Relaxed structures from a DFT study of a Ge vacancy near the interface of pseudomorphic Si0.5Ge0.5 on Si(001)

They can include metastable forms and reference structures, such as a clean host or a free molecule. Learned potentials proposed many of the starting structures, and made any amorphous part.

A periodic cell (Ge59Si180, charge -1, net moment 1 μB), relaxed in r2SCAN:
239
Lattice="12.174 0 0 0 12.174 0 0 0 33.1968" pbc="T T T"
Ge 7.91 0.596 0.707
Si 11.591 1.82 0.693
Si 3.046 3.025 0.747
Si 6.674 4.266 0.689
Ge 10.344 5.471 0.686
Ge 1.833 6.673 0.731
Si 5.466 7.964 0.702
Ge 9.118 9.161 0.717
Ge 0.628 10.313 0.717
Si 4.268 11.573 0.739
Ge 0.027 0.023 2.129
Si 3.655 1.208 2.127
Ge 7.253 2.453 2.125
Ge 10.997 3.629 2.119
Si 2.416 4.821 2.128
Ge 6.076 6.111 2.07
Ge 9.785 7.317 2.148
Si 1.23 8.499 2.14
Si 4.894 9.763 2.108
Si 8.483 10.961 2.14
Si 1.867 0.613 3.532
Si 5.448 1.79 3.533
Ge 9.127 3.043 3.54
Si 0.63 4.26 3.537
Ge 4.232 5.48 3.518
Ge 7.898 6.731 3.546
Si 11.637 7.88 3.534
Ge 3.062 9.15 3.523
Si 6.683 10.362 3.522
Ge 10.319 11.558 3.523
Si 0.03 6.067 4.907
Si 3.656 7.313 4.921
Si 7.285 8.568 4.915
Ge 10.995 9.702 4.919
Si 2.472 11.001 4.922
Si 6.081 12.167 4.915
Ge 9.723 1.212 5.008
Ge 1.228 2.428 4.958
Ge 4.866 3.62 4.953
Ge 8.499 4.876 4.982
Si 7.845 0.616 6.344
Ge 1.855 6.663 6.329
Ge 5.479 7.91 6.32
Ge 9.121 9.102 6.335
Ge 0.65 10.408 6.346
Si 4.271 11.591 6.3
Si 11.577 1.817 6.385
Si 3.046 3.053 6.376
Si 6.684 4.224 6.368
Ge 10.399 5.479 6.362
Si 7.257 2.417 7.729
Si 10.994 3.625 7.739
Ge 4.856 9.781 7.741
Ge 8.556 10.998 7.746
Si 0.014 0.031 7.784
Ge 3.661 1.213 7.76
Si 2.478 4.849 7.756
Ge 6.094 6.053 7.779
Si 9.722 7.291 7.761
Ge 1.201 8.516 7.761
Ge 9.122 3.013 9.085
Si 7.943 6.69 9.139
Si 1.816 0.622 9.163
Si 5.483 1.871 9.17
Ge 0.647 4.242 9.156
Si 4.256 5.439 9.176
Ge 11.519 7.89 9.2
Ge 3.028 9.146 9.212
Ge 6.713 10.379 9.185
Si 10.395 11.563 9.154
Ge 8.587 4.883 10.538
Ge 6.146 0.09 10.611
Ge 9.821 1.22 10.571
Si 1.233 2.402 10.573
Si 4.842 3.643 10.579
Si 12.138 6.036 10.578
Ge 3.632 7.241 10.614
Ge 7.317 8.485 10.581
Si 10.918 9.757 10.559
Si 2.405 11.014 10.551
Ge 0.562 10.443 11.95
Si 8.017 0.642 12.018
Si 3.011 3.063 11.963
Ge 6.727 4.211 11.958
Si 1.748 6.62 11.971
Si 5.479 7.865 11.978
Si 9.15 9.119 11.971
Ge 4.232 11.625 11.96
Ge 11.54 2.158 12.063
Ge 10.489 5.118 12.072
Si 12.149 0.147 13.337
Ge 9.704 7.177 13.304
Ge 1.166 8.505 13.328
Ge 4.885 9.728 13.335
Si 8.604 10.963 13.349
Si 3.722 1.308 13.356
Si 7.63 2.515 13.399
Si 2.139 4.764 13.383
Ge 5.982 6.028 13.413
Ge 1.855 0.658 14.726
Ge 5.64 1.895 14.738
Si 0.1 4.092 14.692
Ge 6.752 10.385 14.748
Si 10.399 11.597 14.74
Si 9.582 3.237 14.764
Si 4.052 5.396 14.756
Si 7.881 6.632 14.77
Ge 11.489 7.916 14.786
Ge 3.036 9.075 14.767
Ge 9.766 1.266 16.141
Si 4.855 3.674 16.142
Si 6.111 0.026 16.162
Ge 1.152 2.49 16.161
Si 8.556 4.858 16.154
Ge 12.121 6.009 16.152
Si 3.618 7.231 16.161
Ge 7.313 8.485 16.159
Si 10.941 9.79 16.155
Ge 2.437 10.963 16.168
Si 7.909 0.63 17.533
Si 3.05 3.06 17.524
Si 6.695 4.27 17.497
Si 1.809 6.662 17.536
Si 5.44 7.883 17.524
Si 9.148 9.153 17.545
Si 0.579 10.347 17.547
Si 4.293 11.582 17.533
Si 11.568 1.796 17.61
Si 10.297 5.497 17.595
Si 3.643 1.223 18.889
Si 7.287 2.451 18.888
Si 10.937 3.651 18.922
Si 2.44 4.863 18.911
Si 6.092 6.083 18.891
Si 9.735 7.335 18.931
Si 1.198 8.507 18.886
Si 4.863 9.731 18.881
Si 8.517 10.973 18.898
Si 12.171 12.151 18.945
Si 3.032 9.13 20.245
Si 1.833 0.603 20.274
Si 5.466 1.835 20.258
Si 9.109 3.046 20.273
Si 0.604 4.257 20.268
Si 4.268 5.477 20.265
Si 7.901 6.711 20.27
Si 11.567 7.916 20.282
Si 6.688 10.345 20.253
Si 10.333 11.56 20.285
Si 6.077 0 21.615
Si 9.723 1.22 21.635
Si 1.214 2.432 21.63
Si 4.866 3.654 21.632
Si 8.512 4.878 21.629
Si 0.002 6.084 21.634
Si 3.651 7.31 21.618
Si 7.294 8.53 21.634
Si 10.95 9.738 21.643
Si 2.435 10.949 21.629
Si 7.899 0.604 22.99
Si 11.558 1.827 22.99
Si 3.038 3.045 22.991
Si 6.691 4.264 22.994
Si 10.344 5.479 22.991
Si 1.828 6.699 22.989
Si 5.469 7.919 22.992
Si 9.123 9.127 22.999
Si 0.606 10.352 22.994
Si 4.259 11.563 22.988
Si 3.649 1.217 24.349
Si 12.169 0.004 24.356
Si 7.3 2.434 24.353
Si 10.953 3.654 24.354
Si 2.433 4.872 24.354
Si 6.081 6.09 24.354
Si 9.735 7.301 24.358
Si 1.214 8.524 24.354
Si 4.866 9.742 24.356
Si 8.515 10.956 24.357
Si 1.823 0.615 25.714
Si 5.474 1.825 25.714
Si 9.128 3.04 25.716
Si 0.605 4.267 25.715
Si 4.258 5.478 25.717
Si 7.909 6.692 25.719
Si 11.562 7.915 25.718
Si 3.039 9.133 25.715
Si 6.691 10.345 25.719
Si 10.342 11.566 25.718
Si 6.083 0 27.077
Si 9.738 1.218 27.083
Si 1.217 2.442 27.077
Si 4.869 3.651 27.078
Si 8.519 4.865 27.081
Si 12.171 6.091 27.082
Si 3.647 7.305 27.076
Si 7.302 8.519 27.081
Si 10.952 9.742 27.081
Si 2.432 10.962 27.074
Si 7.907 0.608 28.441
Si 11.568 1.829 28.441
Si 3.044 3.048 28.441
Si 6.694 4.254 28.445
Si 10.345 5.477 28.443
Si 1.825 6.701 28.444
Si 5.473 7.907 28.436
Si 9.125 9.132 28.444
Si 0.609 10.354 28.437
Si 4.257 11.567 28.438
Si 0.011 0.005 29.804
Si 3.65 1.219 29.802
Si 7.299 2.428 29.811
Si 10.96 3.651 29.807
Si 2.439 4.875 29.805
Si 6.08 6.081 29.802
Si 9.73 7.302 29.804
Si 1.218 8.533 29.802
Si 4.867 9.735 29.791
Si 8.519 10.961 29.807
Si 1.837 0.607 31.178
Si 5.466 1.828 31.174
Si 9.132 3.036 31.166
Si 0.62 4.256 31.165
Si 4.26 5.479 31.178
Si 7.899 6.694 31.166
Si 11.561 7.918 31.154
Si 3.049 9.134 31.164
Si 6.685 10.348 31.159
Si 10.356 11.573 31.157
Si 9.768 1.221 32.53
Si 1.238 2.436 32.544
Si 4.848 3.648 32.549
Si 8.487 4.854 32.516
Si 0.006 6.092 32.499
Si 3.669 7.319 32.531
Si 7.28 8.523 32.522
Si 10.957 9.746 32.508
Si 2.473 10.959 32.538
Si 6.058 12.165 32.524

A periodic cell (Ge59Si180), relaxed in r2SCAN:
239
Lattice="12.174 0 0 0 12.174 0 0 0 33.1968" pbc="T T T"
Ge 7.91 0.592 0.702
Si 11.59 1.817 0.691
Si 3.043 3.022 0.744
Si 6.673 4.264 0.685
Ge 10.342 5.47 0.683
Ge 1.83 6.672 0.727
Si 5.464 7.962 0.696
Ge 9.115 9.16 0.714
Ge 0.627 10.31 0.713
Si 4.267 11.572 0.734
Ge 0.027 0.019 2.126
Si 3.652 1.205 2.122
Ge 7.253 2.448 2.117
Ge 10.996 3.628 2.115
Si 2.413 4.82 2.121
Ge 6.075 6.11 2.063
Ge 9.783 7.316 2.143
Si 1.229 8.497 2.137
Si 4.893 9.761 2.101
Si 8.48 10.959 2.138
Si 1.866 0.61 3.529
Si 5.448 1.786 3.522
Ge 9.124 3.043 3.532
Si 0.628 4.258 3.531
Ge 4.228 5.482 3.506
Ge 7.895 6.732 3.54
Si 11.635 7.879 3.528
Ge 3.062 9.152 3.517
Si 6.678 10.359 3.518
Ge 10.317 11.557 3.518
Ge 1.227 2.426 4.95
Ge 4.866 3.62 4.932
Si 0.031 6.068 4.899
Si 3.661 7.315 4.912
Si 7.282 8.567 4.912
Ge 10.993 9.701 4.915
Si 2.471 10.998 4.921
Si 6.071 12.163 4.907
Ge 9.719 1.21 4.999
Ge 8.497 4.876 4.973
Si 7.838 0.61 6.328
Ge 1.858 6.67 6.312
Ge 5.479 7.912 6.32
Ge 9.12 9.101 6.33
Ge 0.647 10.407 6.342
Si 4.266 11.59 6.303
Si 11.574 1.816 6.374
Si 3.053 3.052 6.357
Si 6.676 4.227 6.35
Ge 10.398 5.481 6.35
Si 7.231 2.41 7.699
Si 10.993 3.626 7.723
Si 2.503 4.859 7.724
Ge 4.855 9.781 7.745
Ge 8.547 10.996 7.738
Si 0.009 0.033 7.778
Ge 3.652 1.22 7.758
Ge 6.098 6.049 7.775
Si 9.726 7.289 7.756
Ge 1.209 8.516 7.756
Ge 9.098 3.001 9.036
Ge 0.671 4.258 9.106
Si 7.949 6.688 9.134
Si 10.39 11.553 9.14
Si 1.804 0.632 9.161
Si 5.477 1.869 9.166
Si 4.259 5.444 9.172
Ge 11.52 7.901 9.193
Ge 3.023 9.155 9.215
Ge 6.715 10.373 9.188
Ge 9.768 1.214 10.533
Ge 8.559 4.842 10.511
Si 0.02 6.041 10.546
Ge 6.136 0.084 10.608
Si 1.245 2.449 10.552
Si 4.84 3.645 10.573
Ge 3.64 7.251 10.61
Ge 7.323 8.473 10.583
Si 10.917 9.76 10.565
Si 2.399 11.032 10.552
Ge 0.54 10.514 11.947
Si 8.007 0.61 12.019
Ge 11.484 2.219 11.955
Si 3.01 3.086 11.97
Ge 6.72 4.191 11.965
Ge 10.523 5.056 11.952
Si 1.759 6.656 11.977
Si 5.485 7.864 11.981
Si 9.173 9.055 11.97
Ge 4.226 11.632 11.963
Ge 9.742 7.088 13.328
Ge 1.16 8.556 13.328
Ge 4.887 9.731 13.334
Si 8.614 10.92 13.349
Si 12.113 0.239 13.357
Si 3.714 1.318 13.355
Si 7.614 2.486 13.409
Si 2.161 4.798 13.396
Ge 5.991 6.023 13.413
Ge 1.848 0.685 14.731
Ge 5.626 1.889 14.749
Si 10.386 11.606 14.744
Si 9.54 3.207 14.79
Si 0.169 4.139 14.751
Si 4.07 5.406 14.77
Si 7.887 6.605 14.777
Ge 11.506 7.914 14.79
Ge 3.039 9.089 14.77
Ge 6.755 10.378 14.751
Si 6.11 0.021 16.166
Ge 9.756 1.254 16.167
Ge 1.165 2.498 16.192
Si 4.859 3.676 16.153
Si 8.553 4.845 16.175
Ge 12.142 6.039 16.193
Si 3.624 7.243 16.166
Ge 7.326 8.478 16.156
Si 10.942 9.793 16.154
Ge 2.429 10.975 16.167
Si 3.062 3.066 17.547
Si 6.693 4.266 17.518
Si 5.451 7.883 17.525
Si 9.151 9.156 17.547
Si 0.58 10.348 17.548
Si 4.289 11.585 17.535
Si 7.896 0.627 17.552
Si 11.567 1.799 17.62
Si 10.3 5.497 17.605
Si 1.832 6.675 17.563
Si 3.648 1.222 18.902
Si 7.285 2.449 18.906
Si 10.939 3.653 18.934
Si 2.448 4.867 18.93
Si 6.092 6.086 18.902
Si 9.737 7.338 18.936
Si 1.204 8.517 18.901
Si 4.866 9.733 18.881
Si 8.517 10.97 18.907
Si 12.172 12.15 18.95
Si 1.834 0.601 20.28
Si 5.467 1.833 20.274
Si 9.111 3.046 20.283
Si 0.607 4.258 20.279
Si 4.274 5.48 20.282
Si 7.903 6.714 20.277
Si 11.569 7.917 20.288
Si 3.04 9.133 20.254
Si 6.687 10.345 20.259
Si 10.334 11.56 20.291
Si 9.725 1.219 21.642
Si 1.216 2.431 21.636
Si 4.868 3.654 21.644
Si 8.513 4.88 21.636
Si 0.002 6.085 21.641
Si 3.652 7.312 21.628
Si 7.293 8.53 21.64
Si 10.951 9.738 21.648
Si 2.439 10.95 21.636
Si 6.079 12.172 21.625
Si 7.902 0.603 22.997
Si 11.559 1.826 22.996
Si 3.039 3.044 22.999
Si 6.694 4.264 23.003
Si 10.344 5.479 22.997
Si 1.829 6.699 22.996
Si 5.471 7.919 23
Si 9.123 9.127 23.003
Si 0.608 10.35 22.999
Si 4.261 11.563 22.997
Si 12.17 0.002 24.36
Si 3.65 1.217 24.356
Si 7.302 2.433 24.359
Si 10.953 3.652 24.358
Si 2.433 4.872 24.359
Si 6.081 6.09 24.361
Si 9.734 7.301 24.362
Si 1.214 8.523 24.359
Si 4.867 9.741 24.363
Si 8.516 10.955 24.362
Si 1.824 0.613 25.718
Si 5.475 1.825 25.718
Si 9.129 3.039 25.72
Si 0.605 4.265 25.719
Si 4.258 5.476 25.721
Si 7.91 6.691 25.723
Si 11.562 7.914 25.721
Si 3.039 9.132 25.72
Si 6.692 10.344 25.724
Si 10.344 11.565 25.721
Si 9.738 1.216 27.085
Si 1.217 2.44 27.08
Si 4.869 3.649 27.082
Si 8.519 4.863 27.083
Si 12.17 6.089 27.084
Si 3.646 7.303 27.079
Si 7.301 8.517 27.084
Si 10.952 9.74 27.084
Si 2.432 10.96 27.077
Si 6.084 12.172 27.08
Si 7.908 0.606 28.443
Si 11.568 1.827 28.443
Si 3.043 3.045 28.443
Si 6.694 4.253 28.446
Si 10.345 5.475 28.445
Si 1.823 6.698 28.445
Si 5.473 7.904 28.438
Si 9.125 9.13 28.446
Si 0.609 10.352 28.439
Si 4.257 11.565 28.439
Si 0.011 0.003 29.804
Si 3.649 1.217 29.803
Si 7.299 2.426 29.812
Si 10.959 3.649 29.807
Si 2.437 4.872 29.805
Si 6.078 6.079 29.803
Si 9.729 7.3 29.804
Si 1.216 8.53 29.802
Si 4.866 9.733 29.791
Si 8.518 10.959 29.807
Si 1.836 0.605 31.177
Si 5.465 1.826 31.173
Si 9.131 3.034 31.165
Si 0.618 4.253 31.165
Si 4.258 5.477 31.177
Si 7.898 6.692 31.165
Si 11.559 7.916 31.153
Si 3.047 9.132 31.162
Si 6.684 10.346 31.157
Si 10.356 11.571 31.156
Si 9.769 1.218 32.528
Si 1.236 2.434 32.542
Si 4.846 3.645 32.547
Si 8.486 4.852 32.514
Si 0.003 6.09 32.496
Si 3.666 7.316 32.528
Si 7.279 8.521 32.519
Si 10.955 9.744 32.507
Si 2.471 10.956 32.535
Si 6.058 12.162 32.521

A periodic cell (Ge59Si180, charge -2), relaxed in r2SCAN:
239
Lattice="12.174 0 0 0 12.174 0 0 0 33.1968" pbc="T T T"
Ge 7.929 0.59 0.705
Si 11.61 1.812 0.692
Si 6.692 4.266 0.688
Ge 10.363 5.461 0.683
Ge 1.851 6.661 0.733
Si 5.483 7.956 0.703
Ge 9.141 9.149 0.709
Ge 0.649 10.3 0.714
Si 4.288 11.564 0.739
Si 3.062 3.013 0.755
Ge 0.062 0.014 2.121
Si 3.684 1.194 2.132
Ge 7.287 2.456 2.118
Ge 11.03 3.623 2.118
Si 2.446 4.814 2.134
Ge 6.106 6.11 2.077
Ge 9.816 7.309 2.143
Si 1.26 8.49 2.143
Si 4.923 9.756 2.108
Si 8.52 10.951 2.128
Si 1.899 0.59 3.537
Si 5.488 1.791 3.522
Ge 9.165 3.036 3.537
Si 0.665 4.248 3.542
Ge 4.264 5.477 3.526
Ge 7.94 6.725 3.549
Si 11.671 7.862 3.533
Ge 3.095 9.139 3.527
Si 6.729 10.347 3.507
Ge 10.362 11.539 3.511
Si 0.073 6.056 4.914
Si 3.702 7.312 4.935
Si 7.339 8.566 4.916
Ge 11.033 9.684 4.915
Si 2.501 10.977 4.938
Si 6.155 12.167 4.879
Ge 9.784 1.194 4.986
Ge 1.278 2.412 4.955
Ge 4.92 3.618 4.954
Ge 8.559 4.872 4.982
Si 4.349 11.59 6.242
Si 7.919 0.606 6.321
Ge 1.899 6.655 6.34
Ge 5.544 7.9 6.322
Ge 9.175 9.092 6.35
Si 11.631 1.794 6.376
Si 3.099 3.046 6.371
Si 6.748 4.218 6.363
Ge 10.454 5.47 6.38
Ge 0.676 10.35 6.372
Ge 3.776 1.197 7.711
Si 7.387 2.414 7.699
Si 11.057 3.594 7.734
Ge 4.925 9.806 7.697
Si 0.058 0 7.776
Si 2.544 4.844 7.757
Ge 6.186 6.05 7.783
Si 9.751 7.277 7.784
Ge 1.204 8.452 7.831
Ge 8.612 11.001 7.751
Si 1.936 0.544 9.068
Si 5.617 1.863 9.106
Ge 9.18 3.13 9.119
Ge 0.718 4.208 9.147
Si 4.345 5.438 9.15
Ge 3.099 9.173 9.148
Si 8.021 6.632 9.199
Ge 6.764 10.375 9.188
Si 10.447 11.553 9.184
Ge 11.509 7.777 9.317
Si 1.469 2.336 10.437
Ge 9.856 1.274 10.545
Si 5.11 3.664 10.498
Ge 3.749 7.306 10.516
Si 2.462 10.991 10.539
Ge 6.218 0.106 10.602
Ge 7.384 8.488 10.576
Si 10.918 9.721 10.593
Ge 9.079 5.063 10.702
Si 12.122 5.835 10.74
Si 3.269 3.046 11.798
Si 1.87 6.702 11.816
Ge 11.801 1.95 11.895
Ge 6.981 4.33 11.908
Ge 0.601 10.393 11.933
Ge 4.284 11.632 11.945
Si 8.074 0.679 12.041
Si 5.538 7.88 11.965
Si 9.17 9.091 12.043
Ge 0.015 4.278 12.724
Si 2.42 4.813 13.056
Ge 9.701 6.988 13.163
Si 0.015 0.072 13.349
Si 3.757 1.327 13.323
Ge 1.176 8.455 13.313
Ge 4.897 9.727 13.326
Si 8.601 10.97 13.344
Si 7.606 2.554 13.405
Ge 6.04 6.045 13.403
Ge 1.861 0.705 14.696
Ge 5.627 1.915 14.739
Si 4.077 5.408 14.695
Ge 11.391 7.912 14.696
Ge 3.02 9.097 14.748
Si 10.375 11.608 14.749
Si 7.904 6.703 14.767
Ge 6.742 10.399 14.756
Si 9.32 3.193 15.015
Si 11.606 4.039 14.963
Ge 0.987 2.511 16.096
Si 4.776 3.683 16.13
Si 3.562 7.225 16.127
Si 10.915 9.773 16.131
Si 6.059 0.03 16.162
Ge 9.676 1.187 16.24
Ge 11.951 6.075 16.19
Ge 7.257 8.493 16.181
Ge 2.398 10.989 16.154
Si 8.393 4.94 16.254
Si 2.921 3.088 17.465
Si 1.73 6.646 17.497
Si 5.365 7.891 17.524
Si 9.105 9.163 17.545
Si 0.533 10.357 17.53
Si 4.24 11.594 17.531
Si 7.817 0.594 17.59
Si 11.497 1.779 17.643
Si 6.562 4.296 17.55
Si 10.174 5.533 17.668
Si 3.559 1.251 18.852
Si 7.216 2.46 18.9
Si 10.87 3.659 18.933
Si 2.369 4.873 18.9
Si 5.999 6.111 18.93
Si 1.146 8.504 18.859
Si 4.797 9.737 18.883
Si 8.459 10.95 18.931
Si 9.65 7.371 18.984
Si 12.122 12.138 18.963
Si 5.387 1.845 20.246
Si 2.968 9.131 20.242
Si 1.784 0.609 20.275
Si 9.047 3.049 20.282
Si 0.545 4.264 20.269
Si 4.185 5.488 20.281
Si 7.821 6.727 20.303
Si 11.521 7.929 20.286
Si 6.624 10.329 20.268
Si 10.28 11.558 20.301
Si 6.016 0.005 21.604
Si 9.675 1.224 21.641
Si 1.167 2.439 21.63
Si 4.809 3.661 21.634
Si 8.46 4.885 21.637
Si 12.128 6.093 21.637
Si 3.587 7.321 21.63
Si 2.386 10.953 21.629
Si 7.227 8.534 21.669
Si 10.908 9.742 21.657
Si 7.847 0.605 22.985
Si 11.515 1.831 22.992
Si 2.991 3.047 22.997
Si 6.642 4.264 22.997
Si 10.299 5.483 22.993
Si 1.776 6.704 23.002
Si 5.408 7.916 23.012
Si 9.079 9.126 23.008
Si 0.564 10.36 23.004
Si 4.214 11.56 22.99
Si 12.134 0.012 24.361
Si 3.613 1.218 24.351
Si 7.263 2.435 24.353
Si 10.919 3.659 24.356
Si 2.398 4.876 24.359
Si 6.042 6.088 24.363
Si 9.7 7.303 24.365
Si 1.177 8.531 24.363
Si 4.825 9.746 24.368
Si 8.477 10.961 24.357
Si 1.794 0.615 25.719
Si 5.443 1.822 25.715
Si 9.097 3.039 25.715
Si 0.575 4.267 25.719
Si 4.226 5.474 25.725
Si 7.878 6.689 25.723
Si 11.53 7.917 25.725
Si 3.006 9.134 25.726
Si 6.661 10.343 25.723
Si 10.31 11.569 25.719
Si 6.064 0 27.08
Si 9.717 1.22 27.085
Si 1.198 2.444 27.081
Si 4.849 3.647 27.082
Si 8.499 4.863 27.083
Si 12.152 6.093 27.086
Si 3.628 7.305 27.08
Si 7.282 8.518 27.083
Si 10.931 9.746 27.084
Si 2.411 10.965 27.081
Si 7.893 0.605 28.443
Si 11.554 1.826 28.443
Si 3.03 3.043 28.445
Si 6.68 4.249 28.447
Si 10.331 5.473 28.444
Si 1.811 6.697 28.447
Si 5.46 7.902 28.44
Si 9.11 9.129 28.446
Si 0.593 10.353 28.441
Si 4.243 11.564 28.442
Si 0.008 0.006 29.807
Si 3.647 1.217 29.806
Si 7.295 2.426 29.814
Si 10.957 3.65 29.808
Si 2.436 4.873 29.806
Si 6.076 6.077 29.805
Si 9.727 7.301 29.804
Si 1.215 8.531 29.802
Si 4.865 9.733 29.793
Si 8.515 10.96 29.808
Si 1.839 0.601 31.181
Si 5.468 1.823 31.178
Si 9.133 3.031 31.166
Si 0.623 4.249 31.166
Si 4.261 5.471 31.181
Si 7.901 6.689 31.165
Si 11.565 7.911 31.152
Si 3.052 9.127 31.165
Si 6.687 10.343 31.16
Si 10.358 11.568 31.157
Si 9.782 1.218 32.529
Si 1.252 2.432 32.545
Si 8.5 4.852 32.514
Si 0.02 6.087 32.498
Si 3.681 7.313 32.532
Si 7.292 8.518 32.521
Si 10.974 9.741 32.504
Si 2.488 10.952 32.538
Si 6.072 12.16 32.525
Si 4.859 3.643 32.554
